Relaxed structures from a DFT study of Si2 adsorbed on Rh(211)

They can include metastable forms and reference structures, such as a clean host or a free molecule. Learned potentials proposed many of the starting structures, and made any amorphous part.

A slab (Rh72Si2), relaxed in rev-vdW-DF2 with the first 36 atoms held:
74
Lattice="10.4379 0 0 -2.0876 10.227 0 0 0 22.5" pbc="T T F"
Rh 9.394 0.852 6
Rh 7.307 2.557 6
Rh 5.219 4.261 6
Rh 3.131 5.966 6
Rh 1.044 7.67 6
Rh -1.044 9.375 6
Rh 3.479 0 6.778
Rh 1.392 1.704 6.778
Rh -0.696 3.409 6.778
Rh 7.654 5.114 6.778
Rh 5.567 6.818 6.778
Rh 3.479 8.523 6.778
Rh 5.915 0.852 7.556
Rh 3.827 2.557 7.556
Rh 1.74 4.261 7.556
Rh -0.348 5.966 7.556
Rh 8.002 7.67 7.556
Rh 5.915 9.375 7.556
Rh 0 0 8.334
Rh 8.35 1.704 8.334
Rh 6.263 3.409 8.334
Rh 4.175 5.114 8.334
Rh 2.088 6.818 8.334
Rh 0 8.523 8.334
Rh 2.436 0.852 9.112
Rh 0.348 2.557 9.112
Rh 8.698 4.261 9.112
Rh 6.611 5.966 9.112
Rh 4.523 7.67 9.112
Rh 2.436 9.375 9.112
Rh 6.959 0 9.89
Rh 4.871 1.704 9.89
Rh 2.783 3.409 9.89
Rh 0.696 5.114 9.89
Rh -1.392 6.818 9.89
Rh 6.959 8.523 9.89
Rh 9.373 0.849 10.612
Rh 7.275 2.556 10.619
Rh 5.205 4.254 10.65
Rh 3.127 5.951 10.65
Rh 1.05 7.639 10.619
Rh -1.042 9.354 10.612
Rh 1.373 1.682 11.434
Rh 9.728 3.382 11.413
Rh 7.637 5.092 11.41
Rh 5.549 6.796 11.414
Rh 3.462 8.501 11.41
Rh 1.369 10.207 11.413
Rh 5.911 0.853 12.187
Rh 3.811 2.547 12.188
Rh 1.733 4.244 12.188
Rh -0.346 5.962 12.187
Rh 7.994 7.67 12.195
Rh 5.917 9.367 12.195
Rh 0.013 0.015 12.945
Rh 8.307 1.747 12.961
Rh 6.247 3.423 13.036
Rh 2.105 6.805 13.036
Rh 0.05 8.489 12.961
Rh 4.17 5.107 13.052
Rh 8.683 4.27 13.709
Rh 6.61 5.974 13.716
Rh 4.532 7.671 13.716
Rh 2.447 9.362 13.709
Rh 2.413 0.788 13.859
Rh 0.289 2.521 13.859
Rh 4.836 1.66 14.425
Rh 2.737 3.352 14.426
Rh 0.659 5.071 14.425
Rh 6.947 0.016 14.46
Rh -1.373 6.81 14.46
Rh 7.024 8.602 14.543
Si 9.218 0.81 14.91
Si -1.05 9.194 14.91

A slab (Rh72Si2), relaxed in rev-vdW-DF2 with the first 36 atoms held:
74
Lattice="10.4379 0 0 -2.0876 10.227 0 0 0 22.5" pbc="T T F"
Rh 9.394 0.852 6
Rh 7.307 2.557 6
Rh 5.219 4.261 6
Rh 3.131 5.966 6
Rh 1.044 7.67 6
Rh -1.044 9.375 6
Rh 3.479 0 6.778
Rh 1.392 1.704 6.778
Rh -0.696 3.409 6.778
Rh 7.654 5.114 6.778
Rh 5.567 6.818 6.778
Rh 3.479 8.523 6.778
Rh 5.915 0.852 7.556
Rh 3.827 2.557 7.556
Rh 1.74 4.261 7.556
Rh -0.348 5.966 7.556
Rh 8.002 7.67 7.556
Rh 5.915 9.375 7.556
Rh 0 0 8.334
Rh 8.35 1.704 8.334
Rh 6.263 3.409 8.334
Rh 4.175 5.114 8.334
Rh 2.088 6.818 8.334
Rh 0 8.523 8.334
Rh 2.436 0.852 9.112
Rh 0.348 2.557 9.112
Rh 8.698 4.261 9.112
Rh 6.611 5.966 9.112
Rh 4.523 7.67 9.112
Rh 2.436 9.375 9.112
Rh 6.959 0 9.89
Rh 4.871 1.704 9.89
Rh 2.783 3.409 9.89
Rh 0.696 5.114 9.89
Rh -1.392 6.818 9.89
Rh 6.959 8.523 9.89
Rh 7.302 2.539 10.639
Rh 3.11 5.957 10.633
Rh 1.035 7.666 10.646
Rh 9.385 0.834 10.652
Rh 5.213 4.247 10.658
Rh -1.052 9.361 10.654
Rh 1.375 1.679 11.403
Rh 9.722 3.38 11.388
Rh 7.634 5.09 11.412
Rh 5.542 6.788 11.394
Rh 3.461 8.502 11.394
Rh 1.373 10.205 11.401
Rh 5.909 0.86 12.186
Rh 3.829 2.553 12.193
Rh 1.739 4.258 12.18
Rh -0.35 5.973 12.177
Rh 7.998 7.654 12.187
Rh 5.912 9.369 12.173
Rh 8.355 1.681 13.023
Rh 4.147 5.155 13.025
Rh 2.08 6.822 13.027
Rh -0.008 8.511 13.045
Rh -2.083 10.216 13.037
Rh 6.305 3.398 13.074
Rh 2.427 0.831 13.707
Rh 0.331 2.518 13.688
Rh 8.795 4.228 13.749
Rh 4.507 7.693 13.706
Rh 2.416 9.335 13.691
Rh 6.57 6.028 13.81
Rh 0.705 5.084 14.421
Rh 9.033 6.792 14.44
Rh 6.92 8.534 14.427
Rh 4.828 10.196 14.416
Rh 4.841 1.624 14.469
Rh 2.707 3.364 14.469
Si 4.909 3.988 14.947
Si 7.243 4.44 15.395
